Relaxed crystal structures

K3Ca2H7 (I4/mmm), relaxed in r2SCAN:
{"group": "I4/mmm", "cell": {"a": 4.428, "c": 22.988}, "sites": [["K", "2a", 0, 0, 0], ["K", "4e", 0, 0, 0.1872], ["Ca", "4e", 0, 0, 0.4025], ["H", "2b", 0, 0, 0.5], ["H", "4e", 0, 0, 0.3035], ["H", "8g", 0, 0.5, 0.0963]]}

KBH4 (F-43m), relaxed in r2SCAN:
{"group": "F-43m", "cell": {"a": 6.623}, "sites": [["K", "4a", 0, 0, 0], ["B", "4b", 0.5, 0.5, 0.5], ["H", "16e", 0.6066, 0.6066, 0.6066]]}

KBH4 (F-43m), relaxed in r2SCAN:
{"group": "F-43m", "cell": {"a": 6.941}, "sites": [["K", "4a", 0, 0, 0], ["B", "4c", 0.25, 0.25, 0.25], ["H", "16e", 0.3518, 0.3518, 0.3518]]}

K2B6H6 (Fm-3m), relaxed in r2SCAN:
{"group": "Fm-3m", "cell": {"a": 8.783}, "sites": [["K", "8c", 0.25, 0.25, 0.25], ["B", "24e", 0.1387, 0, 0], ["H", "24e", 0.2755, 0, 0]]}

KBH4 (Pm-3n), relaxed in r2SCAN:
{"group": "Pm-3n", "cell": {"a": 8.548}, "sites": [["K", "6c", 0.25, 0, 0.5], ["B", "6d", 0.25, 0.5, 0], ["H", "24k", 0, 0.1682, 0.3824]]}

KB2H7 (C2), relaxed in r2SCAN:
{"group": "C2", "cell": {"a": 8.54, "b": 4.765, "c": 6.332, "beta": 117.96}, "sites": [["K", "2a", 0, 0, 0], ["B", "4c", 0.9362, 0.5116, 0.3035], ["H", "4c", 0.0566, 0.4894, 0.2548], ["H", "4c", 0.833, 0.6969, 0.1907], ["H", "4c", 0.8619, 0.2954, 0.2984], ["H", "2b", 0, 0.6577, 0.5]]}

KB2H7 (Iba2), relaxed in r2SCAN:
{"group": "Iba2", "cell": {"a": 6.411, "b": 7.605, "c": 8.761}, "sites": [["K", "4a", 0, 0, 0.25], ["B", "8c", 0.1297, 0.5971, 0.0185], ["H", "8c", 0.2797, 0.5055, 0.9957], ["H", "8c", 0.1578, 0.6973, 0.1245], ["H", "8c", 0.0609, 0.6676, 0.9065], ["H", "4b", 0, 0.5, 0.0962]]}

KB2H7 (Pnn2), relaxed in r2SCAN:
{"group": "Pnn2", "cell": {"a": 6.177, "b": 7.348, "c": 4.854}, "sites": [["K", "2a", 0, 0, 0], ["B", "4c", 0.1559, 0.4258, 0.0095], ["H", "4c", 0.2922, 0.5429, 0.9923], ["H", "4c", 0.1962, 0.3154, 0.1884], ["H", "4c", 0.1096, 0.3552, 0.7937], ["H", "2b", 0, 0.5, 0.151]]}

KB2H7 (P212121), relaxed in r2SCAN:
{"group": "P2_12_12_1", "cell": {"a": 7.488, "b": 7.547, "c": 7.522}, "sites": [["K", "4a", -0.0062, 0.0175, -0.0088], ["B", "4a", 0.5892, 0.5709, 0.5975], ["B", "4a", 0.4156, 0.4002, 0.4299], ["H", "4a", 0.666, 0.6657, 0.4931], ["H", "4a", 0.3183, 0.3257, 0.534], ["H", "4a", 0.6901, 0.5058, 0.7056], ["H", "4a", 0.4805, 0.2997, 0.3218], ["H", "4a", 0.4592, 0.6366, 0.6649], ["H", "4a", 0.3529, 0.53, 0.3608], ["H", "4a", 0.5665, 0.4216, 0.5135]]}

KB2H7 (Pca21), relaxed in r2SCAN:
{"group": "Pca2_1", "cell": {"a": 7.485, "b": 7.515, "c": 7.55}, "sites": [["K", "4a", 0.003, 0.7605, 0], ["B", "4a", 0.5829, 0.3462, 0.5871], ["B", "4a", 0.4127, 0.1737, 0.4173], ["H", "4a", 0.6824, 0.4246, 0.4879], ["H", "4a", 0.3381, 0.0794, 0.5234], ["H", "4a", 0.5134, 0.4436, 0.6951], ["H", "4a", 0.3101, 0.2369, 0.3098], ["H", "4a", 0.6462, 0.2147, 0.6532], ["H", "4a", 0.5425, 0.1085, 0.3489], ["H", "4a", 0.437, 0.3265, 0.4948]]}

KB2H7 (Imm2), relaxed in r2SCAN:
{"group": "Imm2", "cell": {"a": 6.157, "b": 4.906, "c": 7.838}, "sites": [["K", "2a", 0, 0, 0], ["B", "4c", 0.1827, 0, 0.3793], ["H", "2a", 0, 0, 0.4648], ["H", "8e", 0.2064, 0.2065, 0.2982], ["H", "4c", 0.2874, 0, 0.5103]]}

KB2H7 (Pbca), relaxed in r2SCAN:
{"group": "Pbca", "cell": {"a": 7.47, "b": 7.627, "c": 15.144}, "sites": [["K", "8c", -0.0145, 0.202, 0.3735], ["B", "8c", 0.8988, 0.2956, 0.0866], ["B", "8c", 0.0672, 0.1139, 0.1659], ["H", "8c", 0.8218, 0.3862, 0.1399], ["H", "8c", 0.1605, 0.0393, 0.1126], ["H", "8c", 0.8001, 0.2383, 0.0299], ["H", "8c", -0.0019, 1.0142, 0.2182], ["H", "8c", 0.0321, 0.3602, 0.0562], ["H", "8c", 0.1375, 0.237, 0.2016], ["H", "8c", 0.9172, 0.1435, 0.1246]]}
